Relaxed surfaces of GeTiVO6 (P42nm)

Miller indices refer to the conventional cell with roughly a = 4.5 Å, c = 8.7 Å. A slab's termination, or an adsorbate's site, needn't be the most stable one. Unless it was free, the lattice is the bulk crystal's, which may come from another functional.

A (110) slab with OH added as an adsorbate (Ge6HO37Ti6V6, net moment 3 μB), relaxed in r2SCAN+U with the first 18 atoms held:
56
Lattice="6.3446 0 0 0 8.8239 0 0 0 23.6046" pbc="T T F"
O 6.339 0.086 6.084
O 6.328 2.834 6.213
O 6.339 5.807 6.213
V 6.333 1.392 7.144
O 1.979 1.418 7.19
O 4.349 1.419 7.201
O 1.893 4.333 7.219
O 4.41 4.357 7.188
Ti 6.327 7.295 7.198
O 1.973 7.458 7.181
O 4.369 7.473 7.184
Ge 6.328 4.363 7.36
V 3.158 5.9 7.432
Ge 3.165 0.014 7.476
Ti 3.156 2.988 7.512
O 6.341 0.12 8.624
O 6.319 2.983 8.613
O 6.33 5.844 8.667
O 3.166 0.038 9.272
O 3.173 3.015 9.349
O 3.168 5.848 9.319
Ge 0.009 0.074 10.527
Ti 6.341 3.045 10.54
V 6.334 5.957 10.529
O 1.215 7.446 10.522
Ti 3.167 7.415 10.455
O 1.281 1.483 10.561
V 3.183 1.546 10.639
O 5.044 1.453 10.571
O 1.29 4.437 10.561
Ge 3.163 4.426 10.62
O 5.037 4.463 10.572
O 5.125 7.448 10.553
O 3.195 2.993 11.838
O 3.143 5.903 11.789
O 3.13 8.814 11.802
O 0.035 5.868 12.439
O 0.034 0.109 12.484
O 6.296 2.993 12.485
V 3.164 5.844 13.6
Ge 3.183 8.795 13.57
Ge 0.023 4.388 13.686
O 4.374 1.344 13.827
O 1.903 4.393 13.805
O 4.384 4.587 13.801
O 4.391 7.416 13.829
O 1.971 1.356 13.896
V 6.309 1.364 13.918
Ti 6.333 7.275 13.905
O 2.032 7.378 13.946
Ti 3.119 2.917 14
O 6.286 2.857 14.839
O 0.011 5.788 14.891
O 6.336 0.07 15.004
O 3.407 3.021 15.77
H 4.288 2.97 16.161

A (110) slab with OH added as an adsorbate (Ge6HO37Ti6V6, net moment 3 μB), relaxed in r2SCAN+U with the first 18 atoms held:
56
Lattice="6.3446 0 0 0 8.8239 0 0 0 23.6046" pbc="T T F"
O 6.339 0.086 6.084
O 6.328 2.834 6.213
O 6.339 5.807 6.213
V 6.333 1.392 7.144
O 1.979 1.418 7.19
O 4.349 1.419 7.201
O 1.893 4.333 7.219
O 4.41 4.357 7.188
Ti 6.327 7.295 7.198
O 1.973 7.458 7.181
O 4.369 7.473 7.184
Ge 6.328 4.363 7.36
V 3.158 5.9 7.432
Ge 3.165 0.014 7.476
Ti 3.156 2.988 7.512
O 6.341 0.12 8.624
O 6.319 2.983 8.613
O 6.33 5.844 8.667
O 3.162 0.049 9.269
O 3.171 3.005 9.342
O 3.172 5.851 9.328
Ti 3.161 7.45 10.427
Ge 0.001 0.069 10.543
V 6.331 5.95 10.539
O 1.218 7.441 10.525
O 5.113 7.443 10.539
O 1.277 1.472 10.565
O 5.043 1.46 10.575
Ti 0.016 3.036 10.556
Ge 3.173 4.407 10.589
O 1.3 4.454 10.56
O 5.038 4.454 10.573
V 3.186 1.556 10.666
O 3.165 3 11.823
O 3.151 5.892 11.807
O 3.149 8.808 11.811
O 0.006 5.879 12.436
O 6.341 0.091 12.484
O 0.008 3.003 12.484
V 3.16 5.897 13.53
Ge 3.155 0.005 13.592
Ge 6.336 4.398 13.704
O 4.367 1.37 13.84
O 4.404 4.474 13.785
O 1.96 1.38 13.889
V 6.331 1.379 13.932
O 1.923 4.463 13.863
Ti 6.331 7.282 13.914
O 1.987 7.399 13.914
O 4.327 7.397 13.917
Ti 3.168 2.98 14.078
O 6.304 2.857 14.85
O 6.321 5.808 14.902
O 6.326 0.076 15.008
O 3.343 2.996 15.859
H 4.185 2.982 16.328

A (110) slab with O added as an adsorbate (Ge6O37Ti6V6, net moment 2 μB), relaxed in r2SCAN+U with the first 18 atoms held:
55
Lattice="6.3446 0 0 0 8.8239 0 0 0 23.6046" pbc="T T F"
O 6.339 0.086 6.084
O 6.328 2.834 6.213
O 6.339 5.807 6.213
V 6.333 1.392 7.144
O 1.979 1.418 7.19
O 4.349 1.419 7.201
O 1.893 4.333 7.219
O 4.41 4.357 7.188
Ti 6.327 7.295 7.198
O 1.973 7.458 7.181
O 4.369 7.473 7.184
Ge 6.328 4.363 7.36
V 3.158 5.9 7.432
Ge 3.165 0.014 7.476
Ti 3.156 2.988 7.512
O 6.341 0.12 8.624
O 6.319 2.983 8.613
O 6.33 5.844 8.667
O 3.158 0.047 9.271
O 3.166 2.995 9.333
O 3.167 5.859 9.331
Ti 3.16 7.465 10.434
Ge 6.343 0.069 10.545
V 6.328 5.949 10.544
O 1.216 7.443 10.542
O 5.111 7.446 10.543
O 1.268 1.47 10.583
O 5.047 1.459 10.584
Ti 0.012 3.034 10.552
Ge 3.169 4.403 10.568
O 1.296 4.458 10.557
O 5.035 4.457 10.558
V 3.185 1.57 10.689
O 3.158 3.01 11.797
O 3.159 5.881 11.818
O 3.161 8.808 11.831
O 6.334 5.871 12.434
O 6.335 0.081 12.513
O 6.335 3.034 12.489
V 3.153 5.812 13.532
Ge 3.163 8.795 13.615
Ge 6.331 4.403 13.709
O 1.94 4.588 13.849
O 4.384 4.588 13.826
O 1.946 1.305 13.938
O 4.381 1.301 13.93
O 2.002 7.328 13.885
O 4.317 7.329 13.909
Ti 6.326 7.277 13.939
V 6.341 1.342 13.967
Ti 3.176 2.9 14.303
O 6.332 2.862 14.825
O 6.334 5.786 14.909
O 6.34 0.021 15.037
O 3.176 3.037 15.898

A (110) slab with O added as an adsorbate (Ge6O37Ti6V6, net moment 2 μB), relaxed in r2SCAN+U with the first 18 atoms held:
55
Lattice="6.3446 0 0 0 8.8239 0 0 0 23.6046" pbc="T T F"
O 6.339 0.086 6.084
O 6.328 2.834 6.213
O 6.339 5.807 6.213
V 6.333 1.392 7.144
O 1.979 1.418 7.19
O 4.349 1.419 7.201
O 1.893 4.333 7.219
O 4.41 4.357 7.188
Ti 6.327 7.295 7.198
O 1.973 7.458 7.181
O 4.369 7.473 7.184
Ge 6.328 4.363 7.36
V 3.158 5.9 7.432
Ge 3.165 0.014 7.476
Ti 3.156 2.988 7.512
O 6.341 0.12 8.624
O 6.319 2.983 8.613
O 6.33 5.844 8.667
O 3.164 5.897 9.113
O 3.158 0.013 9.259
O 3.168 3.007 9.315
O 1.326 4.454 10.509
O 5.011 4.451 10.515
O 1.225 7.431 10.519
O 5.1 7.433 10.519
Ti 3.159 7.49 10.534
Ge 0.001 0.058 10.566
O 5.044 1.45 10.554
O 1.27 1.462 10.551
V 3.193 1.543 10.646
Ti 0.023 3.022 10.59
V 6.326 5.94 10.594
Ge 3.174 4.34 10.674
O 3.164 5.872 11.718
O 3.16 0.002 11.827
O 3.156 2.938 11.802
O 6.333 5.871 12.4
O 6.331 0.068 12.482
O 6.335 3.035 12.462
V 3.157 5.846 13.523
Ge 3.159 8.815 13.648
Ge 6.332 4.385 13.756
O 1.907 4.503 13.823
O 4.411 4.499 13.805
O 1.935 1.318 13.918
O 4.383 1.319 13.911
Ti 6.328 7.29 13.949
O 1.985 7.367 13.872
O 4.326 7.369 13.895
V 6.335 1.348 13.971
Ti 3.164 2.94 14.341
O 6.331 2.836 14.843
O 6.328 5.812 14.909
O 6.333 0.033 15.039
O 3.17 3.008 15.944

A (110) slab with O2H added as an adsorbate (Ge6HO38Ti6V6, net moment 3 μB), relaxed in r2SCAN+U with the first 18 atoms held:
57
Lattice="6.3446 0 0 0 8.8239 0 0 0 23.6046" pbc="T T F"
O 6.339 0.086 6.084
O 6.328 2.834 6.213
O 6.339 5.807 6.213
V 6.333 1.392 7.144
O 1.979 1.418 7.19
O 4.349 1.419 7.201
O 1.893 4.333 7.219
O 4.41 4.357 7.188
Ti 6.327 7.295 7.198
O 1.973 7.458 7.181
O 4.369 7.473 7.184
Ge 6.328 4.363 7.36
V 3.158 5.9 7.432
Ge 3.165 0.014 7.476
Ti 3.156 2.988 7.512
O 6.341 0.12 8.624
O 6.319 2.983 8.613
O 6.33 5.844 8.667
O 3.155 0.051 9.27
O 3.164 3.005 9.344
O 3.165 5.85 9.325
Ti 3.158 7.446 10.426
Ge 6.341 0.069 10.543
V 6.325 5.952 10.54
O 1.216 7.443 10.533
O 5.111 7.443 10.524
O 1.273 1.469 10.574
O 5.036 1.46 10.565
Ti 0.013 3.039 10.552
Ge 3.167 4.412 10.591
O 1.295 4.453 10.567
O 5.033 4.453 10.564
V 3.185 1.55 10.66
O 3.159 3.002 11.825
O 3.166 5.893 11.802
O 3.172 8.804 11.811
O 6.331 5.882 12.431
O 6.31 0.087 12.486
O 6.313 2.995 12.481
V 3.156 5.891 13.533
Ge 3.164 8.813 13.594
Ge 6.337 4.398 13.69
O 1.941 1.354 13.817
O 1.92 4.468 13.801
O 4.41 4.478 13.814
V 0.027 1.371 13.932
O 4.351 1.362 13.911
Ti 6.327 7.277 13.921
O 1.987 7.392 13.904
O 4.33 7.389 13.929
Ti 3.191 2.964 14.009
O 0.02 2.866 14.851
O 6.34 5.801 14.899
O 0.003 0.078 15.01
O 2.976 3.041 15.8
H 1.263 3.57 16.299
O 2.153 3.845 16.6

A (110) slab with O2H added as an adsorbate (Ge6HO38Ti6V6, net moment 3 μB), relaxed in r2SCAN+U with the first 18 atoms held:
57
Lattice="6.3446 0 0 0 8.8239 0 0 0 23.6046" pbc="T T F"
O 6.339 0.086 6.084
O 6.328 2.834 6.213
O 6.339 5.807 6.213
V 6.333 1.392 7.144
O 1.979 1.418 7.19
O 4.349 1.419 7.201
O 1.893 4.333 7.219
O 4.41 4.357 7.188
Ti 6.327 7.295 7.198
O 1.973 7.458 7.181
O 4.369 7.473 7.184
Ge 6.328 4.363 7.36
V 3.158 5.9 7.432
Ge 3.165 0.014 7.476
Ti 3.156 2.988 7.512
O 6.341 0.12 8.624
O 6.319 2.983 8.613
O 6.33 5.844 8.667
O 3.162 0.05 9.269
O 3.169 3.005 9.346
O 3.173 5.85 9.326
Ti 3.167 7.448 10.423
Ge 0.011 0.069 10.537
V 6.33 5.95 10.538
O 1.22 7.435 10.526
O 5.117 7.45 10.537
O 1.278 1.472 10.558
O 5.044 1.456 10.577
Ti 0.019 3.034 10.554
Ge 3.172 4.405 10.597
O 5.037 4.446 10.569
O 1.3 4.46 10.565
V 3.192 1.556 10.674
O 3.153 2.996 11.839
O 3.183 5.895 11.8
O 3.142 8.805 11.811
O 6.317 5.88 12.435
O 0.028 0.097 12.481
O 0.008 2.991 12.476
V 3.154 5.888 13.526
Ge 3.17 8.818 13.592
Ge 6.334 4.391 13.688
O 4.4 1.361 13.787
O 1.907 4.489 13.767
O 4.401 4.453 13.836
V 6.304 1.365 13.916
Ti 6.333 7.268 13.922
O 1.992 7.385 13.905
O 4.335 7.398 13.927
O 2.001 1.366 13.953
Ti 3.144 2.973 14.112
O 6.314 2.857 14.841
O 6.33 5.796 14.906
O 6.329 0.072 15.003
O 2.759 3.505 15.864
O 3.837 2.575 16.069
H 4.642 3.126 16.162

A (110) slab with O2H added as an adsorbate (Ge6HO38Ti6V6, net moment 3 μB), relaxed in r2SCAN+U with the first 18 atoms held:
57
Lattice="6.3446 0 0 0 8.8239 0 0 0 23.6046" pbc="T T F"
O 6.339 0.086 6.084
O 6.328 2.834 6.213
O 6.339 5.807 6.213
V 6.333 1.392 7.144
O 1.979 1.418 7.19
O 4.349 1.419 7.201
O 1.893 4.333 7.219
O 4.41 4.357 7.188
Ti 6.327 7.295 7.198
O 1.973 7.458 7.181
O 4.369 7.473 7.184
Ge 6.328 4.363 7.36
V 3.158 5.9 7.432
Ge 3.165 0.014 7.476
Ti 3.156 2.988 7.512
O 6.341 0.12 8.624
O 6.319 2.983 8.613
O 6.33 5.844 8.667
O 3.149 0.038 9.273
O 3.16 3.016 9.345
O 3.163 5.86 9.329
Ge 0.006 0.072 10.542
O 5.034 1.451 10.549
Ti 0.02 3.041 10.542
V 6.322 5.962 10.532
O 1.216 7.446 10.54
Ti 3.163 7.436 10.467
O 5.112 7.457 10.52
O 1.274 1.472 10.568
V 3.199 1.539 10.63
Ge 3.172 4.436 10.608
O 1.297 4.456 10.583
O 5.035 4.455 10.561
O 3.167 0.001 11.831
O 3.184 2.987 11.81
O 3.179 5.917 11.825
O 6.288 5.91 12.413
O 6.321 0.087 12.495
O 6.268 2.942 12.458
O 1.86 4.42 13.506
Ge 3.165 0.008 13.615
Ge 6.31 4.392 13.624
V 3.148 5.882 13.609
O 4.417 4.455 13.726
O 1.961 1.389 13.912
O 4.338 1.393 13.945
V 6.31 1.395 13.948
Ti 3.102 3.016 13.889
Ti 6.326 7.295 13.903
O 1.989 7.414 13.927
O 4.338 7.395 13.94
O 6.343 2.878 14.821
O 0.082 5.77 14.872
O 6.332 0.07 15.01
O 2.896 3.705 15.669
O 2.828 5.138 15.691
H 1.865 5.285 15.836

A (110) slab with OH added as an adsorbate (Ge6HO37Ti6V6, net moment 3 μB), relaxed in r2SCAN+U with the first 18 atoms held:
56
Lattice="6.3446 0 0 0 8.8239 0 0 0 23.6046" pbc="T T F"
O 6.339 0.086 6.084
O 6.328 2.834 6.213
O 6.339 5.807 6.213
V 6.333 1.392 7.144
O 1.979 1.418 7.19
O 4.349 1.419 7.201
O 1.893 4.333 7.219
O 4.41 4.357 7.188
Ti 6.327 7.295 7.198
O 1.973 7.458 7.181
O 4.369 7.473 7.184
Ge 6.328 4.363 7.36
V 3.158 5.9 7.432
Ge 3.165 0.014 7.476
Ti 3.156 2.988 7.512
O 6.341 0.12 8.624
O 6.319 2.983 8.613
O 6.33 5.844 8.667
O 3.165 0 9.281
O 3.176 3.03 9.331
O 3.183 5.879 9.315
Ge 0.016 0.082 10.534
O 1.286 1.488 10.524
V 3.197 1.468 10.501
Ti 0.03 3.062 10.537
O 1.31 4.46 10.547
V 6.339 5.972 10.53
O 1.219 7.447 10.545
O 5.036 1.473 10.553
O 5.044 4.447 10.574
Ge 3.183 4.496 10.587
Ti 3.174 7.344 10.622
O 5.13 7.459 10.564
O 3.144 3.001 11.748
O 3.137 0.039 11.798
O 3.179 5.889 11.861
O 0.023 5.856 12.429
O 0.024 0.124 12.47
O 0.036 2.972 12.485
Ge 3.166 0.036 13.583
Ti 3.161 2.999 13.551
Ge 6.34 4.387 13.696
O 4.43 4.337 13.764
Ti 6.326 7.314 13.848
O 4.37 7.483 13.792
V 0.003 1.412 13.944
O 1.982 1.419 13.921
O 4.354 1.435 13.867
O 1.913 4.398 13.861
O 1.986 7.452 13.907
V 3.163 5.922 13.975
O 6.332 2.86 14.869
O 6.264 5.823 14.878
O 6.322 0.081 14.987
O 3.496 5.846 15.683
H 4.449 5.778 15.895

A (110) slab with O added as an adsorbate (Ge6O37Ti6V6, net moment 2 μB), relaxed in r2SCAN+U with the first 18 atoms held:
55
Lattice="6.3446 0 0 0 8.8239 0 0 0 23.6046" pbc="T T F"
O 6.339 0.086 6.084
O 6.328 2.834 6.213
O 6.339 5.807 6.213
V 6.333 1.392 7.144
O 1.979 1.418 7.19
O 4.349 1.419 7.201
O 1.893 4.333 7.219
O 4.41 4.357 7.188
Ti 6.327 7.295 7.198
O 1.973 7.458 7.181
O 4.369 7.473 7.184
Ge 6.328 4.363 7.36
V 3.158 5.9 7.432
Ge 3.165 0.014 7.476
Ti 3.156 2.988 7.512
O 6.341 0.12 8.624
O 6.319 2.983 8.613
O 6.33 5.844 8.667
O 3.165 5.877 9.108
O 3.167 3.02 9.313
O 3.157 8.82 9.269
O 1.284 1.483 10.535
V 3.192 1.456 10.518
O 5.029 1.468 10.535
O 1.321 4.448 10.499
O 5.02 4.445 10.504
O 1.216 7.448 10.531
O 5.115 7.454 10.529
Ge 0.006 0.073 10.561
Ti 0.022 3.062 10.572
Ge 3.176 4.428 10.627
V 6.328 5.975 10.596
Ti 3.162 7.385 10.688
O 3.166 5.88 11.69
O 3.158 0.033 11.826
O 3.164 2.978 11.759
O 6.335 5.838 12.402
O 6.336 0.108 12.47
O 6.331 3.003 12.471
Ti 3.169 3.021 13.605
Ge 3.161 0.011 13.651
Ge 6.336 4.361 13.762
O 1.971 1.425 13.895
O 4.347 1.425 13.886
O 1.894 4.348 13.855
O 4.43 4.351 13.866
Ti 6.331 7.312 13.91
O 1.957 7.476 13.923
O 4.365 7.476 13.924
V 6.341 1.395 13.966
V 3.158 5.911 14.351
O 6.333 2.835 14.89
O 6.336 5.815 14.867
O 6.33 0.099 15.022
O 3.157 5.854 15.912

A (110) slab with O added as an adsorbate (Ge6O37Ti6V6, net moment 2 μB), relaxed in r2SCAN+U with the first 18 atoms held:
55
Lattice="6.3446 0 0 0 8.8239 0 0 0 23.6046" pbc="T T F"
O 6.339 0.086 6.084
O 6.328 2.834 6.213
O 6.339 5.807 6.213
V 6.333 1.392 7.144
O 1.979 1.418 7.19
O 4.349 1.419 7.201
O 1.893 4.333 7.219
O 4.41 4.357 7.188
Ti 6.327 7.295 7.198
O 1.973 7.458 7.181
O 4.369 7.473 7.184
Ge 6.328 4.363 7.36
V 3.158 5.9 7.432
Ge 3.165 0.014 7.476
Ti 3.156 2.988 7.512
O 6.341 0.12 8.624
O 6.319 2.983 8.613
O 6.33 5.844 8.667
O 3.154 0.007 9.283
O 3.164 3.011 9.338
O 3.166 5.867 9.286
Ge 0.003 0.077 10.536
V 3.185 1.445 10.502
Ti 0.006 3.062 10.531
O 5.034 4.448 10.548
V 6.327 5.973 10.527
O 1.281 1.486 10.564
O 5.035 1.467 10.556
O 1.295 4.44 10.555
Ge 3.168 4.492 10.567
O 1.204 7.449 10.561
O 5.125 7.452 10.56
Ti 3.161 7.308 10.655
O 3.16 0.018 11.819
O 3.179 3.007 11.77
O 3.157 5.878 11.791
O 6.33 5.854 12.447
O 6.338 0.119 12.495
O 6.294 3.004 12.501
Ge 3.164 0.008 13.597
Ti 3.222 2.989 13.555
Ge 6.328 4.4 13.708
O 1.977 1.429 13.895
O 4.34 1.412 13.9
O 1.939 4.394 13.859
O 4.376 4.455 13.906
Ti 6.301 7.303 13.887
O 1.977 7.447 13.923
O 4.331 7.422 13.933
V 0.026 1.408 13.956
V 3.08 5.881 14.258
O 6.328 2.873 14.868
O 0.025 5.82 14.883
O 6.33 0.096 15.01
O 3.09 5.862 15.812

A (110) slab with O2H added as an adsorbate (Ge6HO38Ti6V6, net moment 3 μB), relaxed in r2SCAN+U with the first 18 atoms held:
57
Lattice="6.3446 0 0 0 8.8239 0 0 0 23.6046" pbc="T T F"
O 6.339 0.086 6.084
O 6.328 2.834 6.213
O 6.339 5.807 6.213
V 6.333 1.392 7.144
O 1.979 1.418 7.19
O 4.349 1.419 7.201
O 1.893 4.333 7.219
O 4.41 4.357 7.188
Ti 6.327 7.295 7.198
O 1.973 7.458 7.181
O 4.369 7.473 7.184
Ge 6.328 4.363 7.36
V 3.158 5.9 7.432
Ge 3.165 0.014 7.476
Ti 3.156 2.988 7.512
O 6.341 0.12 8.624
O 6.319 2.983 8.613
O 6.33 5.844 8.667
O 3.158 0.002 9.281
O 3.169 3.028 9.333
O 3.174 5.881 9.315
Ge 0.008 0.084 10.536
O 1.284 1.489 10.536
V 3.193 1.472 10.51
O 5.031 1.474 10.54
Ti 0.02 3.065 10.54
V 6.331 5.974 10.538
O 1.305 4.456 10.551
Ge 3.174 4.494 10.58
O 5.034 4.451 10.563
Ti 3.165 7.357 10.606
O 1.213 7.452 10.554
O 5.122 7.459 10.559
O 3.155 0.039 11.803
O 3.156 3.003 11.752
O 3.161 5.889 11.852
O 6.34 5.844 12.427
O 6.34 0.135 12.472
O 6.341 2.975 12.482
Ge 3.154 0.023 13.592
Ti 3.169 2.982 13.558
Ge 6.336 4.375 13.707
O 1.915 4.36 13.846
O 4.412 4.355 13.827
O 1.965 7.461 13.847
O 4.351 7.454 13.844
O 1.971 1.419 13.909
O 4.341 1.416 13.891
V 6.34 1.394 13.944
V 3.161 5.912 13.896
Ti 6.331 7.292 13.873
O 6.327 2.85 14.868
O 6.323 5.812 14.869
O 6.32 0.076 15
O 3.147 5.939 15.697
O 3.236 7.162 16.376
H 2.874 6.918 17.24

A (110) slab with O2H added as an adsorbate (Ge6HO38Ti6V6, net moment 3 μB), relaxed in r2SCAN+U with the first 18 atoms held:
57
Lattice="6.3446 0 0 0 8.8239 0 0 0 23.6046" pbc="T T F"
O 6.339 0.086 6.084
O 6.328 2.834 6.213
O 6.339 5.807 6.213
V 6.333 1.392 7.144
O 1.979 1.418 7.19
O 4.349 1.419 7.201
O 1.893 4.333 7.219
O 4.41 4.357 7.188
Ti 6.327 7.295 7.198
O 1.973 7.458 7.181
O 4.369 7.473 7.184
Ge 6.328 4.363 7.36
V 3.158 5.9 7.432
Ge 3.165 0.014 7.476
Ti 3.156 2.988 7.512
O 6.341 0.12 8.624
O 6.319 2.983 8.613
O 6.33 5.844 8.667
O 3.156 0.001 9.281
O 3.166 3.028 9.333
O 3.172 5.881 9.314
Ge 0.008 0.083 10.535
O 1.283 1.489 10.54
V 3.194 1.472 10.508
O 5.03 1.473 10.537
Ti 0.02 3.063 10.54
V 6.328 5.972 10.537
O 1.304 4.454 10.556
Ge 3.174 4.493 10.578
O 5.034 4.45 10.559
Ti 3.164 7.359 10.607
O 1.211 7.451 10.557
O 5.121 7.458 10.557
O 3.158 0.039 11.801
O 3.163 3.003 11.754
O 3.163 5.888 11.851
O 6.329 5.841 12.428
O 6.335 0.137 12.472
O 6.325 2.975 12.483
Ge 3.155 0.02 13.591
Ti 3.166 2.978 13.559
Ge 6.332 4.373 13.71
O 1.911 4.354 13.835
O 4.405 4.36 13.848
O 1.961 7.457 13.825
O 4.352 7.457 13.843
O 1.97 1.416 13.904
O 4.339 1.413 13.9
V 6.337 1.392 13.944
V 3.155 5.91 13.891
Ti 6.324 7.29 13.87
O 6.329 2.85 14.87
O 6.334 5.813 14.872
O 6.333 0.073 14.998
O 3.1 5.986 15.69
O 3.166 7.227 16.338
H 2.634 7.037 17.126

A (110) slab with O2H added as an adsorbate (Ge6HO38Ti6V6, net moment 3 μB), relaxed in r2SCAN+U with the first 18 atoms held:
57
Lattice="6.3446 0 0 0 8.8239 0 0 0 23.6046" pbc="T T F"
O 6.339 0.086 6.084
O 6.328 2.834 6.213
O 6.339 5.807 6.213
V 6.333 1.392 7.144
O 1.979 1.418 7.19
O 4.349 1.419 7.201
O 1.893 4.333 7.219
O 4.41 4.357 7.188
Ti 6.327 7.295 7.198
O 1.973 7.458 7.181
O 4.369 7.473 7.184
Ge 6.328 4.363 7.36
V 3.158 5.9 7.432
Ge 3.165 0.014 7.476
Ti 3.156 2.988 7.512
O 6.341 0.12 8.624
O 6.319 2.983 8.613
O 6.33 5.844 8.667
O 3.169 0 9.281
O 3.182 3.029 9.331
O 3.191 5.878 9.316
Ge 0.01 0.081 10.528
O 1.287 1.481 10.525
V 3.193 1.465 10.494
Ti 0.029 3.06 10.539
O 1.309 4.46 10.53
V 6.344 5.971 10.52
O 1.218 7.45 10.541
O 5.043 1.478 10.558
O 5.046 4.449 10.591
Ge 3.181 4.5 10.595
Ti 3.169 7.331 10.641
O 5.133 7.452 10.57
O 3.128 2.998 11.744
O 3.159 0.04 11.796
O 3.151 5.895 11.869
O 0.068 5.861 12.436
O 0.021 0.116 12.474
O 0.085 2.98 12.488
Ti 3.202 2.994 13.545
Ge 3.188 0.027 13.579
O 4.458 4.346 13.68
Ge 0.03 4.398 13.689
Ti 0.02 7.338 13.811
O 4.391 7.47 13.834
O 1.998 1.414 13.916
O 4.37 1.434 13.866
O 1.959 4.388 13.938
O 1.982 7.475 13.851
V 0.04 1.422 13.954
V 3.185 5.908 14.073
O 6.339 2.872 14.872
O 6.268 5.825 14.884
O 0 0.091 14.989
H 4.84 5.735 15.797
O 2.969 6.404 15.799
O 3.909 5.347 15.924

A (110) slab with O2H added as an adsorbate (Ge6HO38Ti6V6, net moment 3 μB), relaxed in r2SCAN+U with the first 18 atoms held:
57
Lattice="6.3446 0 0 0 8.8239 0 0 0 23.6046" pbc="T T F"
O 6.339 0.086 6.084
O 6.328 2.834 6.213
O 6.339 5.807 6.213
V 6.333 1.392 7.144
O 1.979 1.418 7.19
O 4.349 1.419 7.201
O 1.893 4.333 7.219
O 4.41 4.357 7.188
Ti 6.327 7.295 7.198
O 1.973 7.458 7.181
O 4.369 7.473 7.184
Ge 6.328 4.363 7.36
V 3.158 5.9 7.432
Ge 3.165 0.014 7.476
Ti 3.156 2.988 7.512
O 6.341 0.12 8.624
O 6.319 2.983 8.613
O 6.33 5.844 8.667
O 3.157 0.006 9.283
O 3.168 3.021 9.335
O 3.173 5.873 9.304
Ge 0.009 0.077 10.535
V 3.196 1.461 10.51
Ti 0.023 3.06 10.534
V 6.329 5.973 10.525
O 1.278 1.485 10.553
O 5.035 1.47 10.555
O 5.04 4.447 10.563
O 1.301 4.452 10.556
Ge 3.176 4.494 10.579
Ti 3.165 7.332 10.633
O 1.211 7.447 10.55
O 5.125 7.455 10.551
O 3.154 0.028 11.814
O 3.16 3.006 11.757
O 3.173 5.89 11.828
O 6.34 5.867 12.436
O 6.339 0.097 12.482
O 6.334 2.989 12.497
Ge 3.153 0.037 13.599
Ti 3.137 3 13.56
Ge 0.006 4.408 13.688
O 1.912 4.398 13.843
Ti 0.017 7.366 13.837
O 1.966 1.437 13.899
O 4.342 1.437 13.89
O 4.406 4.364 13.864
O 1.968 7.488 13.919
O 4.361 7.496 13.903
V 6.321 1.444 13.966
V 3.231 5.911 13.997
O 6.332 2.879 14.885
O 6.285 5.831 14.871
O 6.328 0.114 15.001
O 3.203 5.807 15.809
H 5.111 5.694 15.969
O 4.317 5.634 16.59

A (110) slab with O2H added as an adsorbate (Ge6HO38Ti6V6, net moment 3 μB), relaxed in r2SCAN+U with the first 18 atoms held:
57
Lattice="6.3446 0 0 0 8.8239 0 0 0 23.6046" pbc="T T F"
O 6.339 0.086 6.084
O 6.328 2.834 6.213
O 6.339 5.807 6.213
V 6.333 1.392 7.144
O 1.979 1.418 7.19
O 4.349 1.419 7.201
O 1.893 4.333 7.219
O 4.41 4.357 7.188
Ti 6.327 7.295 7.198
O 1.973 7.458 7.181
O 4.369 7.473 7.184
Ge 6.328 4.363 7.36
V 3.158 5.9 7.432
Ge 3.165 0.014 7.476
Ti 3.156 2.988 7.512
O 6.341 0.12 8.624
O 6.319 2.983 8.613
O 6.33 5.844 8.667
O 3.146 0 9.282
O 3.154 3.031 9.331
O 3.162 5.879 9.319
Ge 6.336 0.083 10.529
V 3.187 1.466 10.494
O 5.027 1.48 10.525
Ti 0.013 3.06 10.536
V 6.317 5.973 10.519
O 5.111 7.454 10.54
O 1.27 1.484 10.553
O 5.029 4.448 10.554
O 1.292 4.46 10.572
Ge 3.167 4.5 10.596
Ti 3.15 7.334 10.642
O 1.199 7.451 10.566
O 3.154 3.001 11.747
O 3.179 0.045 11.798
O 3.167 5.892 11.874
O 6.271 5.865 12.432
O 6.275 0.117 12.468
O 6.301 2.973 12.49
Ti 3.146 3.011 13.549
Ge 3.112 0.045 13.58
Ge 6.301 4.402 13.683
O 1.901 7.489 13.723
O 1.864 4.371 13.793
O 4.402 4.375 13.811
Ti 6.295 7.347 13.807
O 1.933 1.44 13.885
O 4.306 1.434 13.902
V 6.299 1.434 13.952
O 4.277 7.469 13.957
V 3.114 5.924 14.059
O 6.299 2.871 14.878
O 0.028 5.836 14.884
O 6.304 0.086 14.978
O 3.354 5.34 15.756
H 1.429 5.859 15.769
O 2.33 6.308 15.928

A (110) slab with O2H added as an adsorbate (Ge6HO38Ti6V6, net moment 3 μB), relaxed in r2SCAN+U with the first 18 atoms held:
57
Lattice="6.3446 0 0 0 8.8239 0 0 0 23.6046" pbc="T T F"
O 6.339 0.086 6.084
O 6.328 2.834 6.213
O 6.339 5.807 6.213
V 6.333 1.392 7.144
O 1.979 1.418 7.19
O 4.349 1.419 7.201
O 1.893 4.333 7.219
O 4.41 4.357 7.188
Ti 6.327 7.295 7.198
O 1.973 7.458 7.181
O 4.369 7.473 7.184
Ge 6.328 4.363 7.36
V 3.158 5.9 7.432
Ge 3.165 0.014 7.476
Ti 3.156 2.988 7.512
O 6.341 0.12 8.624
O 6.319 2.983 8.613
O 6.33 5.844 8.667
O 3.161 0.003 9.282
O 3.171 3.03 9.332
O 3.178 5.88 9.316
Ge 0.015 0.078 10.535
O 1.28 1.489 10.536
V 3.203 1.473 10.506
O 5.034 1.47 10.545
Ti 0.032 3.06 10.536
V 6.333 5.97 10.527
O 1.218 7.445 10.546
O 5.043 4.449 10.567
O 1.307 4.458 10.557
Ge 3.183 4.498 10.589
Ti 3.17 7.352 10.617
O 5.125 7.458 10.554
O 3.157 3.006 11.748
O 3.142 0.042 11.799
O 3.179 5.892 11.864
O 6.342 5.865 12.427
O 0.002 0.108 12.467
O 6.333 2.969 12.487
Ge 3.151 0.047 13.588
Ti 3.149 3.01 13.557
Ge 6.327 4.397 13.683
O 1.88 4.369 13.823
O 4.415 4.354 13.818
Ti 6.313 7.357 13.822
O 4.357 7.5 13.829
O 1.964 1.437 13.902
O 4.34 1.442 13.879
V 3.14 5.931 13.94
O 1.958 7.482 13.883
V 6.328 1.438 13.955
O 6.32 2.869 14.88
O 6.287 5.828 14.87
O 6.313 0.096 14.983
O 3.334 5.844 15.69
H 5.182 5.622 15.95
O 4.351 5.522 16.535
